Relaxed crystal structures

P2S3 (Pnma), relaxed in HSE06+D3:
{"group": "Pnma", "cell": {"a": 10.54, "b": 3.297, "c": 10.905}, "sites": [["P", "4c", 0.056, 0.25, 0.1756], ["P", "4c", 0.372, 0.25, 0.9584], ["S", "4c", 0.0588, 0.25, 0.6091], ["S", "4c", 0.198, 0.25, 0.314], ["S", "4c", 0.3664, 0.25, 0.5666]]}
